Relaxed structures from a DFT study of CO2 adsorbed on Al-terminated Al3Ta(110)

They can include metastable forms and reference structures, such as a clean host or a free molecule. Learned potentials proposed many of the starting structures, and made any amorphous part.

A slab (Al66CO2Ta18), relaxed in rev-vdW-DF2 with the first 48 atoms held:
87
Lattice="10.8783 0 0 -2.7196 12.8247 0 0 0 25" pbc="T T F"
Al 1.36 2.138 6
Al 4.079 2.138 6
Al 6.799 2.138 6
Al 9.518 2.138 6
Al -1.36 6.412 6
Al 1.36 6.412 6
Al 4.079 6.412 6
Al 6.799 6.412 6
Al -1.36 10.687 6
Al 1.36 10.687 6
Al 4.079 10.687 6
Al 6.799 10.687 6
Al 0 0 7.36
Ta 2.72 0 7.36
Al 5.439 0 7.36
Ta 8.159 0 7.36
Ta 0 4.275 7.36
Al 2.72 4.275 7.36
Ta 5.439 4.275 7.36
Al 8.159 4.275 7.36
Al 0 8.55 7.36
Ta 2.72 8.55 7.36
Al 5.439 8.55 7.36
Ta 8.159 8.55 7.36
Al 1.36 2.138 8.72
Al 4.079 2.138 8.72
Al 6.799 2.138 8.72
Al 9.518 2.138 8.72
Al -1.36 6.412 8.72
Al 1.36 6.412 8.72
Al 4.079 6.412 8.72
Al 6.799 6.412 8.72
Al -1.36 10.687 8.72
Al 1.36 10.687 8.72
Al 4.079 10.687 8.72
Al 6.799 10.687 8.72
Ta 0 0 10.079
Al 2.72 0 10.079
Ta 5.439 0 10.079
Al 8.159 0 10.079
Al 0 4.275 10.079
Ta 2.72 4.275 10.079
Al 5.439 4.275 10.079
Ta 8.159 4.275 10.079
Ta 0 8.55 10.079
Al 2.72 8.55 10.079
Ta 5.439 8.55 10.079
Al 8.159 8.55 10.079
Al 1.362 2.138 11.409
Al 4.081 2.141 11.413
Al 6.8 2.14 11.421
Al 9.521 2.13 11.42
Al -1.36 6.423 11.387
Al 1.36 6.411 11.413
Al 4.08 6.405 11.395
Al -1.362 10.676 11.388
Al 1.361 10.689 11.411
Al 4.081 10.694 11.395
Al 6.796 6.425 11.455
Al 6.795 10.674 11.455
Ta 2.731 0.012 12.779
Ta 0.009 4.268 12.777
Ta 5.436 4.29 12.807
Ta 2.726 8.552 12.782
Ta 5.435 12.805 12.807
Al 5.423 8.548 12.868
Ta 8.143 8.548 12.868
Al 0.011 0.004 13.024
Al 5.437 0.016 12.998
Al 2.715 4.268 12.994
Al 8.171 4.262 13.027
Al 0.012 8.551 13.019
Al -1.304 6.38 13.999
Al 4.054 6.394 14.025
Al -1.302 10.722 14.001
Al 1.371 10.697 14.05
Al 4.052 10.706 14.023
Al 1.367 2.135 14.05
Al 6.81 2.13 14.068
Al 9.521 2.129 14.065
Al 4.097 2.155 14.055
Al 1.373 6.405 14.053
Al 6.812 6.329 14.172
Al 6.816 10.768 14.173
C 7.256 8.548 15.022
O 6.942 7.439 15.655
O 6.94 9.656 15.655

A slab (Al66CO2Ta18), relaxed in rev-vdW-DF2 with the first 48 atoms held:
87
Lattice="10.8783 0 0 -2.7196 12.8247 0 0 0 25" pbc="T T F"
Al 1.36 2.138 6
Al 4.079 2.138 6
Al 6.799 2.138 6
Al 9.518 2.138 6
Al -1.36 6.412 6
Al 1.36 6.412 6
Al 4.079 6.412 6
Al 6.799 6.412 6
Al -1.36 10.687 6
Al 1.36 10.687 6
Al 4.079 10.687 6
Al 6.799 10.687 6
Al 0 0 7.36
Ta 2.72 0 7.36
Al 5.439 0 7.36
Ta 8.159 0 7.36
Ta 0 4.275 7.36
Al 2.72 4.275 7.36
Ta 5.439 4.275 7.36
Al 8.159 4.275 7.36
Al 0 8.55 7.36
Ta 2.72 8.55 7.36
Al 5.439 8.55 7.36
Ta 8.159 8.55 7.36
Al 1.36 2.138 8.72
Al 4.079 2.138 8.72
Al 6.799 2.138 8.72
Al 9.518 2.138 8.72
Al -1.36 6.412 8.72
Al 1.36 6.412 8.72
Al 4.079 6.412 8.72
Al 6.799 6.412 8.72
Al -1.36 10.687 8.72
Al 1.36 10.687 8.72
Al 4.079 10.687 8.72
Al 6.799 10.687 8.72
Ta 0 0 10.079
Al 2.72 0 10.079
Ta 5.439 0 10.079
Al 8.159 0 10.079
Al 0 4.275 10.079
Ta 2.72 4.275 10.079
Al 5.439 4.275 10.079
Ta 8.159 4.275 10.079
Ta 0 8.55 10.079
Al 2.72 8.55 10.079
Ta 5.439 8.55 10.079
Al 8.159 8.55 10.079
Al 1.361 2.132 11.414
Al 4.087 2.133 11.418
Al 6.79 2.139 11.43
Al 9.507 2.133 11.423
Al -1.356 6.414 11.409
Al 1.363 6.421 11.413
Al 6.8 6.415 11.384
Al -1.361 10.684 11.409
Al 1.36 10.678 11.418
Al 4.08 10.675 11.421
Al 6.794 10.684 11.415
Al 4.08 6.417 11.468
Ta 5.449 4.293 12.74
Ta 8.149 0.001 12.806
Ta -0.002 4.28 12.772
Ta 2.719 8.549 12.826
Ta 8.164 8.56 12.784
Ta -0.006 12.818 12.79
Al 2.709 4.287 12.917
Al 10.871 0.002 13.01
Al 8.17 4.264 13.003
Al 0.002 8.545 13.017
Al 2.723 12.814 12.954
Al 5.43 8.513 13.077
Al -1.339 6.409 14.049
Al 1.379 6.399 14.047
Al 6.845 6.44 13.994
Al -1.356 10.692 14.046
Al 6.796 10.684 14.046
Al 3.995 2.045 14.09
Al 1.327 2.144 14.053
Al 9.517 2.137 14.07
Al 6.8 2.157 14.119
Al 1.358 10.681 14.061
Al 4.085 10.682 14.069
Al 4.117 6.278 14.252
C 5.033 4.011 14.857
O 5.313 2.688 15.373
O 4.511 4.841 15.675

A slab (Al66CO2Ta18), relaxed in rev-vdW-DF2 with the first 48 atoms held:
87
Lattice="10.8783 0 0 -2.7196 12.8247 0 0 0 25" pbc="T T F"
Al 1.36 2.138 6
Al 4.079 2.138 6
Al 6.799 2.138 6
Al 9.518 2.138 6
Al -1.36 6.412 6
Al 1.36 6.412 6
Al 4.079 6.412 6
Al 6.799 6.412 6
Al -1.36 10.687 6
Al 1.36 10.687 6
Al 4.079 10.687 6
Al 6.799 10.687 6
Al 0 0 7.36
Ta 2.72 0 7.36
Al 5.439 0 7.36
Ta 8.159 0 7.36
Ta 0 4.275 7.36
Al 2.72 4.275 7.36
Ta 5.439 4.275 7.36
Al 8.159 4.275 7.36
Al 0 8.55 7.36
Ta 2.72 8.55 7.36
Al 5.439 8.55 7.36
Ta 8.159 8.55 7.36
Al 1.36 2.138 8.72
Al 4.079 2.138 8.72
Al 6.799 2.138 8.72
Al 9.518 2.138 8.72
Al -1.36 6.412 8.72
Al 1.36 6.412 8.72
Al 4.079 6.412 8.72
Al 6.799 6.412 8.72
Al -1.36 10.687 8.72
Al 1.36 10.687 8.72
Al 4.079 10.687 8.72
Al 6.799 10.687 8.72
Ta 0 0 10.079
Al 2.72 0 10.079
Ta 5.439 0 10.079
Al 8.159 0 10.079
Al 0 4.275 10.079
Ta 2.72 4.275 10.079
Al 5.439 4.275 10.079
Ta 8.159 4.275 10.079
Ta 0 8.55 10.079
Al 2.72 8.55 10.079
Ta 5.439 8.55 10.079
Al 8.159 8.55 10.079
Al 1.363 2.127 11.415
Al 6.799 2.138 11.362
Al 9.519 2.137 11.413
Al -1.363 6.423 11.415
Al 1.36 6.413 11.413
Al 4.079 6.412 11.362
Al -1.36 10.687 11.425
Al 1.358 10.697 11.417
Al 4.079 10.687 11.418
Al 6.801 10.678 11.417
Al 4.078 2.14 11.466
Al 6.8 6.41 11.466
Ta 2.719 0.006 12.821
Ta 0 4.275 12.765
Ta 5.439 4.275 12.767
Ta 8.159 8.544 12.821
Ta 2.711 8.557 12.785
Ta 5.447 12.818 12.785
Al 2.701 4.236 12.941
Al 8.177 4.314 12.941
Al -0.003 8.551 13.012
Al -2.716 12.823 13.012
Al 5.429 0.056 13.082
Al 5.449 8.493 13.082
Al 6.877 2.135 13.948
Al 4.001 6.415 13.948
Al 9.55 2.147 14.049
Al 1.329 6.402 14.049
Al 4.079 10.687 14.047
Al 1.368 2.139 14.053
Al 9.51 6.411 14.053
Al -1.36 10.687 14.059
Al 1.365 10.697 14.059
Al 6.793 10.678 14.059
Al 4.093 2.257 14.25
Al 6.784 6.293 14.25
C 5.439 4.274 15.02
O 4.775 3.356 15.691
O 6.103 5.191 15.692

A slab (Al66CO2Ta18), relaxed in rev-vdW-DF2 with the first 48 atoms held:
87
Lattice="10.8783 0 0 -2.7196 12.8247 0 0 0 25" pbc="T T F"
Al 1.36 2.138 6
Al 4.079 2.138 6
Al 6.799 2.138 6
Al 9.518 2.138 6
Al -1.36 6.412 6
Al 1.36 6.412 6
Al 4.079 6.412 6
Al 6.799 6.412 6
Al -1.36 10.687 6
Al 1.36 10.687 6
Al 4.079 10.687 6
Al 6.799 10.687 6
Al 0 0 7.36
Ta 2.72 0 7.36
Al 5.439 0 7.36
Ta 8.159 0 7.36
Ta 0 4.275 7.36
Al 2.72 4.275 7.36
Ta 5.439 4.275 7.36
Al 8.159 4.275 7.36
Al 0 8.55 7.36
Ta 2.72 8.55 7.36
Al 5.439 8.55 7.36
Ta 8.159 8.55 7.36
Al 1.36 2.138 8.72
Al 4.079 2.138 8.72
Al 6.799 2.138 8.72
Al 9.518 2.138 8.72
Al -1.36 6.412 8.72
Al 1.36 6.412 8.72
Al 4.079 6.412 8.72
Al 6.799 6.412 8.72
Al -1.36 10.687 8.72
Al 1.36 10.687 8.72
Al 4.079 10.687 8.72
Al 6.799 10.687 8.72
Ta 0 0 10.079
Al 2.72 0 10.079
Ta 5.439 0 10.079
Al 8.159 0 10.079
Al 0 4.275 10.079
Ta 2.72 4.275 10.079
Al 5.439 4.275 10.079
Ta 8.159 4.275 10.079
Ta 0 8.55 10.079
Al 2.72 8.55 10.079
Ta 5.439 8.55 10.079
Al 8.159 8.55 10.079
Al 1.357 2.14 11.405
Al 4.079 2.141 11.405
Al -1.36 6.407 11.411
Al 1.362 6.414 11.411
Al 4.079 6.417 11.41
Al 6.799 6.41 11.411
Al -1.36 10.684 11.412
Al 1.36 10.685 11.409
Al 4.079 10.693 11.415
Al 6.8 10.691 11.416
Al 6.803 2.136 11.453
Al 9.513 2.14 11.453
Ta 5.444 12.817 12.748
Ta 0.013 4.272 12.774
Ta 5.43 4.278 12.769
Ta 8.162 8.534 12.801
Ta 2.719 8.552 12.79
Ta -0.002 12.815 12.778
Al 5.449 0.027 13.014
Al 10.871 0.021 13.021
Al 8.159 4.224 12.967
Al 2.724 4.278 12.99
Al 0.002 8.543 13.001
Al 5.439 8.549 13.008
Al 1.393 2.155 14.037
Al 4.066 2.151 14.042
Al 1.364 6.402 14.049
Al 4.082 6.402 14.048
Al 6.793 6.387 14.05
Al -1.364 10.687 14.049
Al 1.366 10.692 14.045
Al -1.353 6.389 14.053
Al 4.093 10.703 14.051
Al 6.789 10.699 14.055
Al 6.752 2.141 14.2
Al 9.588 2.145 14.235
C 7.731 2.224 16.038
O 9.067 2.236 15.967
O 7.106 2.252 17.08
